Relaxed structures: amorphous Sb11Si8Te70Se11

A learned potential made each cell by melting and quenching, and DFT then relaxed it at 0 K.

A cell of the glass, with its volume free (Sb10Se11Si8Te68), relaxed in r2SCAN+rVV10:
97
Lattice="15.0606 0 0 0 15.0606 0 0 0 15.0606" pbc="T T T"
Te 13.67 13.977 0.035
Te 5.764 10.937 0.113
Te 4.581 2.326 0.154
Te 12.223 7.007 0.22
Te 11.383 9.665 0.337
Te 1.157 12.886 0.268
Te 1.897 1.897 0.435
Te 7.965 5.148 0.516
Si 8.975 1.496 0.647
Se 10.343 14.697 0.67
Te 10.439 3.516 1.095
Te 3.872 4.966 1.354
Te 3.381 10.558 1.523
Sb 8.624 7.95 1.854
Te 13.208 11.98 2.428
Te 7.318 1.43 2.558
Te 8.832 12.272 2.654
Te 14.28 0.882 2.898
Se 14.287 4.887 3.191
Te 3.102 7.312 3.22
Te 3.178 14.566 3.206
Sb 6.467 4.957 3.279
Se 6.515 7.589 3.368
Te 0.494 8.453 3.429
Te 10.532 6.55 3.482
Te 6.097 12.593 3.479
Se 2.561 3.224 3.761
Te 9.526 9.962 3.925
Sb 9.576 2.39 4.201
Sb 14.267 13.61 4.548
Te 1.811 12.54 4.606
Sb 0.042 2.909 4.734
Te 12.61 10.189 4.715
Si 2.996 5.233 4.763
Si 14.781 6.45 4.775
Te 10.917 14.597 4.797
Te 8.803 5.133 5.106
Te 5.399 10.587 5.193
Te 4.554 0.297 5.481
Se 5.004 5.099 5.725
Te 11.957 3.391 5.955
Te 0.088 10.316 6.229
Se 1.315 5.705 6.27
Te 12.884 7.177 6.31
Te 7.937 1.699 6.456
Se 8.264 12.811 6.718
Sb 12.749 0.808 6.757
Si 9.436 14.761 6.835
Te 2.428 1.386 6.912
Te 8.081 8.67 7
Se 4.151 8.049 7.418
Te 11.349 11.318 7.467
Te 4.653 11.954 7.609
Te 13.183 5.076 8.125
Si 6.2 7.787 8.437
Te 13.891 11.216 8.6
Te 2.208 14.307 8.742
Te 10.969 0.078 8.812
Te 14.625 2.396 8.838
Te 9.921 7.797 8.891
Si 4.119 9.809 8.926
Se 6.584 5.595 8.973
Sb 7.484 12.092 9.1
Te 5.856 1.638 9.169
Te 0.07 6.873 9.65
Te 9.676 3.516 9.688
Si 8.677 5.836 9.873
Te 1.736 4.545 10.11
Te 10.291 11.795 10.096
Te 14.924 14.976 10.074
Se 5.857 9.135 10.281
Te 2.123 10.317 10.339
Te 6.995 14.563 10.539
Te 3.72 2.111 10.947
Te 3.476 6.394 11.372
Te 13.09 7.168 11.535
Te 13.092 3.95 12.13
Te 12.175 1.224 12.225
Se 8.804 6.066 12.163
Sb 10.159 3.208 12.48
Te 4.835 4.281 12.556
Te 3.912 10.76 12.627
Te 10.475 9.867 12.719
Te 0.938 1.177 12.93
Te 8.09 8.399 12.861
Te 12.493 12.66 12.854
Te 2.263 13.774 12.919
Te 8.056 12.1 13.225
Sb 10.063 14.243 13.164
Te 7.764 1.495 13.481
Si 14.239 7.537 13.805
Te 15.021 9.898 14.025
Te 0.924 5.761 14.183
Sb 2.589 8.919 14.373
Te 5.444 6.574 14.706
Te 6.258 13.739 14.664
Te 13.781 4.144 14.816

A cell of the glass, with its volume free (Sb12Se11Si8Te71), relaxed in r2SCAN+rVV10:
102
Lattice="15.3367 0 0 0 15.3367 0 0 0 15.3367" pbc="T T T"
Te 7.681 5.263 0.065
Te 0.131 8.528 0.652
Si 5.94 12.885 0.838
Te 8.56 0.733 0.868
Te 8.078 11.52 0.876
Te 11.471 9.977 1.005
Sb 7.756 8.034 1.159
Te 2.445 15.01 1.231
Te 3.702 5.842 1.284
Te 14.896 14.973 1.377
Te 13.309 2.889 1.512
Te 11.768 14.375 1.623
Te 6.194 15.124 1.955
Te 11.702 5.259 2.122
Te 2.667 8.239 2.144
Se 4.537 11.669 2.211
Te 13.631 8.514 2.809
Se 7.887 3.886 2.996
Si 3.017 13.211 2.954
Te 0.452 3.866 3.123
Te 4.475 2.767 3.237
Te 9.776 7.438 3.202
Te 12.69 12.284 3.19
Se 1.185 11.846 3.253
Si 14.918 13.463 3.431
Sb 2.263 1.211 4.107
Si 8.062 5.853 4.2
Te 5.865 7.002 4.265
Se 10.716 1.87 4.522
Se 9.251 13.796 4.463
Te 0.565 8.123 4.591
Se 3.71 14.322 4.79
Si 8.783 3.019 4.915
Se 7.737 10.422 4.928
Te 14.826 15.059 5.349
Te 14.247 3.594 5.412
Te 2.664 5.751 5.355
Te 3.768 10.22 5.719
Te 11.635 10.354 5.738
Si 9.57 0.32 5.774
Sb 4.751 3.829 5.812
Se 7.533 1.414 5.947
Te 12.182 6.358 5.871
Si 8.416 12.32 5.998
Se 8.887 4.949 6.157
Si 6.103 10.641 6.549
Te 2.716 2.1 6.939
Te 14.535 7.345 6.992
Se 6.434 12.889 7.018
Te 10.499 8.204 7.084
Sb 0.908 4.523 7.225
Sb 4.628 7.497 7.278
Te 0.275 11.032 7.299
Sb 2.774 12.289 7.598
Sb 14.117 13.392 7.598
Te 10.182 11.862 7.758
Te 10.747 15.305 7.994
Se 6.467 9.234 8.304
Te 12.779 4.003 8.606
Te 10.338 2.646 8.666
Te 5.795 5.202 8.751
Te 2.161 7.785 8.993
Te 0.962 14.543 9.072
Te 14.437 1.876 9.309
Te 4.983 14.772 9.695
Te 9.627 6.196 9.788
Te 7.243 0.986 9.921
Te 8.355 12.568 10.191
Te 3.427 11.478 10.337
Te 12.3 10.71 10.351
Te 2.087 3.833 10.765
Te 0.299 6.04 10.837
Sb 0.483 12.111 10.839
Sb 4.023 8.603 10.966
Te 11.823 7.36 11.077
Te 12.892 13.343 11.093
Te 2.98 0.601 11.191
Te 4.504 5.264 11.226
Te 9.772 10.655 11.601
Te 13.429 1.294 11.83
Te 9.104 4.31 11.804
Te 15.279 9.218 11.776
Te 8.631 15.006 11.898
Te 13.238 5.55 12.645
Te 7.452 6.409 12.854
Te 5.094 1.506 13.112
Te 2.353 8.884 13.234
Te 1.186 13.092 13.384
Te 0.221 1.556 13.539
Sb 7.182 10.808 13.61
Te 5.33 12.931 13.727
Te 7.924 2.034 13.8
Te 2.707 5.376 13.985
Te 13.399 9.633 13.984
Te 12.113 13.55 13.997
Te 5.532 8.624 14.283
Te 9.873 8.436 14.597
Sb 10.727 4.99 14.728
Te 11.255 2.195 14.798
Te 3.563 2.786 14.939
Te 15.163 3.943 14.912
Sb 14.393 12.226 15.022

A cell of the glass, with its volume free (Sb10Se11Si8Te69), relaxed in r2SCAN+rVV10:
98
Lattice="15.1452 0 0 0 15.1452 0 0 0 15.1452" pbc="T T T"
Te 0.851 13.181 0.206
Sb 10.028 5.665 0.292
Te 12.14 0.762 0.368
Se 1.988 4.269 0.563
Te 7.699 9.53 0.578
Sb 5.529 5.397 0.712
Se 3.207 0.68 0.807
Se 6.743 1.949 0.955
Te 4.915 12.415 1.016
Te 8.557 13.238 1.326
Te 4.183 7.79 1.517
Si 15.105 3.798 1.562
Te 0.211 7.83 1.78
Sb 11.758 9.8 1.885
Te 7.967 5.734 2.175
Se 14.756 1.638 2.266
Te 10.192 1.231 2.405
Te 2.73 11.256 2.481
Te 11.949 7.106 2.762
Te 14.474 10.297 2.954
Sb 5.361 1.437 3.174
Te 14.321 13.424 3.217
Te 6.04 13.703 3.178
Te 10.293 13.047 3.449
Te 11.271 3.453 3.632
Te 0.003 5.099 3.663
Te 9.898 10.335 4.014
Te 1.84 13.591 4.272
Te 5.214 4.648 4.388
Sb 13.874 2.6 4.587
Te 4.214 10.189 4.639
Te 7.717 1.337 4.809
Te 10.211 6.91 4.96
Te 13.175 14.796 5.378
Te 12.482 10.789 5.837
Te 0.404 8.458 5.913
Te 0.883 0.478 6.129
Te 7.242 3.861 6.097
Te 3.092 5.346 6.191
Te 3.817 1.172 6.314
Te 4.211 12.448 6.262
Te 7.071 12.207 6.423
Te 11.777 7.482 7.152
Te 6.451 8.944 7.205
Te 10.447 3.134 7.326
Te 14.997 10.794 7.253
Si 3.16 3.223 7.626
Te 13.148 5.101 7.6
Te 11.221 12.507 7.559
Sb 8.12 14.426 7.813
Te 0.518 6.529 7.893
Te 12.557 1.312 8.077
Te 5.954 6.303 8.159
Te 0.928 2.879 8.824
Te 14.619 14.114 8.927
Te 5.763 0.509 8.999
Te 9.823 10.624 9.178
Sb 2.632 11.736 9.344
Si 5.737 9.632 9.569
Te 8.873 3.247 9.667
Te 4.628 3.482 9.725
Te 2.177 14.529 9.656
Te 8.141 6.481 9.898
Se 3.789 8.464 10.019
Te 13.743 8.494 10.043
Te 5.342 12.056 10.071
Te 8.749 13.066 10.363
Sb 11.227 0.531 10.613
Te 2.195 4.624 10.658
Sb 13.534 5.879 11.204
Te 7.579 8.961 11.165
Te 11.86 10.147 11.277
Te 13.367 14.066 11.443
Te 7.237 0.622 11.485
Se 10.957 6.171 11.582
Se 12.246 2.734 11.702
Si 10.352 3.975 11.668
Se 1.642 11.09 11.745
Si 3.121 9.371 12.037
Te 1.57 14.163 12.785
Te 1.837 7.486 13.05
Te 0.39 1.518 13.27
Se 4.279 2.734 13.302
Se 4.788 10.239 13.403
Te 5.856 14.243 13.418
Te 8.74 3.718 13.579
Se 6.029 6.591 13.569
Te 10.175 0.092 13.65
Te 13.945 6.482 13.978
Te 13.462 10.009 14.01
Te 10.048 12.474 14.074
Te 9.612 8.27 14.243
Si 2.387 2.344 14.554
Si 5.111 1.145 14.738
Si 5.603 8.509 14.697
Sb 1.052 9.572 14.847
Te 13.304 12.711 14.847
Te 13.26 3.994 14.952

A cell of the glass, with its volume free (Sb12Se11Si8Te71), relaxed in r2SCAN+rVV10:
102
Lattice="15.3015 0 0 0 15.3015 0 0 0 15.3015" pbc="T T T"
Te 6.675 12.617 0.331
Sb 12.621 0.916 0.612
Te 13.212 5.319 0.571
Te 14.707 11.419 0.573
Te 8.737 14.996 0.854
Te 5.658 2.032 1.06
Sb 3.562 3.982 1.247
Te 7.99 10.321 1.423
Se 2.423 7.579 1.507
Te 14.569 2.776 1.565
Te 2.853 12.324 1.703
Te 7.76 5.021 1.824
Te 10.18 2.055 1.899
Se 9.17 7.201 1.914
Si 4.667 7.495 2.022
Te 12.168 8.792 2.725
Sb 14.907 9.533 2.714
Te 0.507 0.244 2.835
Si 12.988 6.368 2.842
Te 5.225 9.768 3.037
Te 13.256 14.27 3.234
Se 2.335 3.001 3.25
Te 3.77 14.363 3.475
Te 7.534 15.11 3.457
Te 5.419 5.625 3.589
Te 10.694 12.259 3.605
Te 15.182 6.32 4.064
Te 11.363 5.013 4.226
Te 9.97 0.66 4.543
Sb 13.766 3.561 4.71
Te 2.951 9.409 4.719
Te 7.571 12.275 4.732
Te 4.633 2.108 4.836
Te 14.906 11.258 4.971
Te 8.646 3.205 5.556
Te 12.17 11.25 5.647
Te 4.946 13.136 5.603
Si 13.425 15.222 5.646
Te 0.494 0.859 5.677
Te 7.219 9.466 5.673
Te 3.346 6.016 5.797
Se 12.17 1.771 6.164
Te 6.872 1.265 6.478
Te 7.497 5.745 6.527
Sb 3.189 3.405 6.907
Te 14.809 4.812 6.995
Te 11.046 7.694 7.107
Te 4.241 10.045 7.169
Te 0.385 8.831 7.424
Te 12.666 13.536 7.427
Te 8.893 10.004 7.926
Si 9.342 6.118 8.15
Te 14.48 2.319 8.365
Te 1.778 11.027 8.364
Sb 4.498 7.443 8.505
Te 3.015 14.763 8.482
Te 5.455 3.237 8.766
Se 10.404 4.197 8.769
Te 7.066 11.973 9.108
Te 1.74 7.003 9.161
Te 9.43 15.283 9.238
Sb 12.752 8.403 9.386
Te 12.154 0.27 9.855
Te 5.136 0.514 9.851
Te 13.92 5.862 9.96
Te 8.186 7.552 9.977
Te 11.063 11.517 10.056
Te 1.16 2.69 10.297
Si 9.047 12.982 10.254
Se 4.872 9.064 10.605
Te 1.15 15.242 10.598
Te 4.145 4.964 10.822
Te 14.882 12.269 11.273
Sb 10.503 4.561 11.362
Te 7.731 5.124 11.387
Te 10.928 7.566 11.55
Sb 2.437 9.134 11.549
Te 4.891 12.96 11.934
Sb 12.407 13.472 11.897
Te 14.323 9.563 12.132
Se 7.077 1.584 12.418
Se 8.696 13.522 12.499
Te 9.774 1.685 12.572
Te 3.745 2.701 12.615
Te 13.483 6.563 12.677
Se 7.458 9.916 12.791
Te 2.193 6.662 12.985
Si 6.991 12.128 13.108
Te 14.405 0.11 13.249
Te 12.781 2.35 13.398
Se 3.271 10.151 13.986
Te 4.756 14.919 14.01
Sb 6.501 3.537 14.069
Te 10.973 11.417 14.351
Te 1.701 3.012 14.476
Si 9.02 9.801 14.467
Te 9.417 3.606 14.683
Te 9.816 7.415 14.711
Si 3.371 8.048 14.732
Sb 12.985 9.496 14.758
Se 5.514 7.299 15.213
Te 2.294 14.31 15.208

A cell of the glass, with its volume free (Sb10Se11Si8Te69), relaxed in r2SCAN+rVV10:
98
Lattice="15.0793 0 0 0 15.0793 0 0 0 15.0793" pbc="T T T"
Sb 4.95 0.438 0.036
Se 11.969 2.278 0.195
Te 10.35 5.469 0.231
Te 1.505 10.491 0.336
Te 14.465 4.764 0.723
Te 11.411 11.676 0.765
Te 1.646 6.401 0.93
Se 4.929 12.103 1.5
Sb 13.224 0.417 1.585
Te 4.399 2.615 1.749
Si 3.515 10.393 1.939
Te 10.412 14.071 1.914
Te 0.737 2.07 2.003
Te 4.697 8.153 2.071
Te 8.559 2.821 2.515
Te 11.567 7.855 2.565
Te 0.019 12.747 2.551
Te 9.133 9.249 2.683
Te 13.388 9.931 3.164
Te 2.109 14.688 3.331
Te 11.063 4.044 3.464
Te 7.987 7.019 3.879
Te 13.795 5.399 4.001
Te 7.04 14.743 4.002
Te 12.381 1.512 4.077
Se 2.614 10.473 4.07
Sb 4.969 12.766 4.12
Te 4.333 1.499 4.302
Te 9.498 13.365 4.431
Te 7.028 3.85 4.595
Sb 0.146 3.019 4.662
Te 13.615 13.691 4.721
Sb 4.516 8.756 4.843
Te 6.69 10.654 4.784
Te 2.802 4.35 4.939
Te 1.651 6.849 5.3
Te 14.385 9.446 5.687
Te 9.463 3.275 6.076
Sb 1.281 13.412 6.15
Te 10.334 9.702 6.265
Te 8.762 7.115 6.634
Te 6.055 5.826 6.978
Te 1.015 0.877 7.24
Te 12.574 5.688 7.209
Te 5.142 0.442 7.302
Se 8.019 12.808 7.317
Te 4.017 12.812 7.424
Te 11.942 14.702 7.465
Te 12.062 2.494 7.55
Te 12.827 10.79 7.573
Te 2.519 10.132 7.89
Te 1.521 6.786 8.089
Si 8.945 10.83 8.066
Te 14.954 4.556 8.233
Se 7.329 9.311 8.59
Si 3.089 0.919 8.654
Te 8.531 2.778 8.746
Te 0.115 12.263 8.743
Te 6.071 4.047 9.044
Sb 9.483 14.186 8.998
Te 10.975 5.843 9.492
Te 2.755 3.157 9.738
Te 13.446 14.251 9.793
Te 10.36 11.675 9.987
Te 11.555 8.436 10.296
Te 6.316 11.045 10.316
Sb 14.914 8.796 10.404
Te 3.15 14.201 10.458
Te 2.643 9.664 10.633
Te 7.032 0.734 10.766
Se 7.026 7.22 11.354
Se 10.658 0.9 11.726
Te 13.452 3.28 11.795
Se 8.654 4.186 11.905
Se 15.055 6.667 11.883
Sb 2.225 1.307 12.05
Si 6.936 9.377 12.142
Se 3.637 5.827 12.196
Si 8.675 1.928 12.287
Te 13.588 10.517 12.335
Te 6.116 13.497 12.505
Te 10.794 7.229 12.863
Si 5.515 6.787 13.05
Si 12.423 1.482 13.183
Te 4.476 2.505 13.235
Sb 1.971 7.527 13.307
Te 13.704 14.365 13.301
Te 9.069 9.867 13.395
Te 2.431 12.152 13.395
Te 0.492 3.454 13.511
Te 11.039 13.267 13.6
Te 5.03 9.176 13.806
Si 8.448 4.277 14.213
Te 12.764 8.81 14.302
Te 7.945 12.421 14.261
Se 8.238 1.961 14.531
Te 2.205 14.649 14.636
Te 6.337 5.408 15.029

A cell of the glass, with its volume free (Sb12Se11Si8Te71), relaxed in r2SCAN+rVV10:
102
Lattice="15.3223 0 0 0 15.3223 0 0 0 15.3223" pbc="T T T"
Te 10.309 12.932 0.022
Se 2.029 5.228 0.093
Te 9.508 2.12 0.245
Te 6.02 12.16 0.363
Te 5.889 15.066 0.529
Te 2.408 15.226 0.939
Te 1.314 11.247 1.013
Sb 4.56 5.806 1.123
Te 14.981 15.098 1.378
Te 13.799 4.052 1.465
Te 8.698 10.942 1.671
Te 7.659 5.797 1.754
Te 4.065 8.528 1.783
Te 11.372 14.712 1.84
Si 0.696 5.246 1.906
Te 15.237 7.678 2.312
Te 11.143 9.514 2.335
Sb 8.791 0.807 2.631
Te 14.416 1.888 3.089
Te 5.857 1.955 3.179
Te 7.041 9.166 3.409
Te 4.568 11.965 3.371
Te 2.994 14.202 3.488
Te 7.052 13.557 3.804
Te 10.089 2.956 3.875
Te 1.659 3.955 3.909
Te 3.807 5.774 4.151
Te 14.656 12.461 4.167
Te 11.854 6.028 4.272
Sb 11.125 12.471 4.385
Te 1.94 9.081 4.957
Te 5.969 4.015 5.201
Te 9.041 9.242 5.377
Te 14.532 10.017 5.365
Te 11.676 15.121 5.455
Te 5.859 0.241 5.588
Te 9.556 6.494 5.66
Te 8.607 12.432 5.794
Te 13.949 6.639 6.022
Se 0.446 0.433 6.064
Se 12.93 2.838 6.226
Te 9.018 2.94 6.38
Se 6.333 7.444 6.719
Te 11.724 11.054 6.843
Te 3.057 12.995 6.835
Sb 14.24 13.772 6.899
Te 4.493 2.617 7.078
Te 10.057 0.436 7.531
Si 14.498 1.695 7.484
Si 13.652 4.589 7.469
Te 2.79 8.782 7.551
Se 6.008 10.921 7.608
Te 2.912 5.985 8.02
Si 6.862 8.977 8.341
Te 0.885 12.161 8.295
Se 0.153 3.563 8.468
Si 5.362 6.371 8.509
Te 6.274 14.868 8.68
Te 11.818 5.6 8.836
Te 15.122 8.511 8.807
Si 3.843 14.155 8.938
Se 13.731 0.221 8.998
Te 10.732 12.714 9.044
Se 2.394 0.582 9.24
Te 6.99 4.687 9.421
Te 9.093 8.808 9.425
Sb 6.46 12.252 9.857
Te 12.723 9.081 10.016
Se 5.432 8.146 10.061
Te 11.026 3.485 10.449
Te 13.099 11.83 10.503
Se 3.935 12.508 10.53
Te 1.615 9.09 11.064
Sb 7.723 6.875 11.183
Si 2.819 1.303 11.396
Sb 13.865 2.504 11.391
Te 3.833 3.617 11.357
Te 10.203 14.686 11.41
Te 7.748 1.91 11.868
Se 4.448 0.055 12.415
Te 12.508 6.83 12.377
Te 14.671 4.96 12.531
Te 15.151 10.612 12.519
Te 0.685 13.34 12.618
Si 5.413 2.118 12.655
Te 10.05 5.204 12.658
Te 12.639 14.327 12.717
Te 0.86 1.268 12.917
Te 10.641 9.441 13.248
Te 3.682 9.974 13.231
Te 7.266 12.244 13.167
Te 5.296 6.36 13.509
Te 12.598 1.592 13.743
Sb 8.443 14.857 13.814
Te 6.702 8.688 13.976
Sb 2.901 12.542 14.393
Sb 7.649 4.174 14.784
Te 9.152 7.551 14.978
Te 13.674 7.332 15.106
Te 5.226 2.687 15.162
Sb 1.897 8.65 15.313
Sb 12.557 10.02 15.259
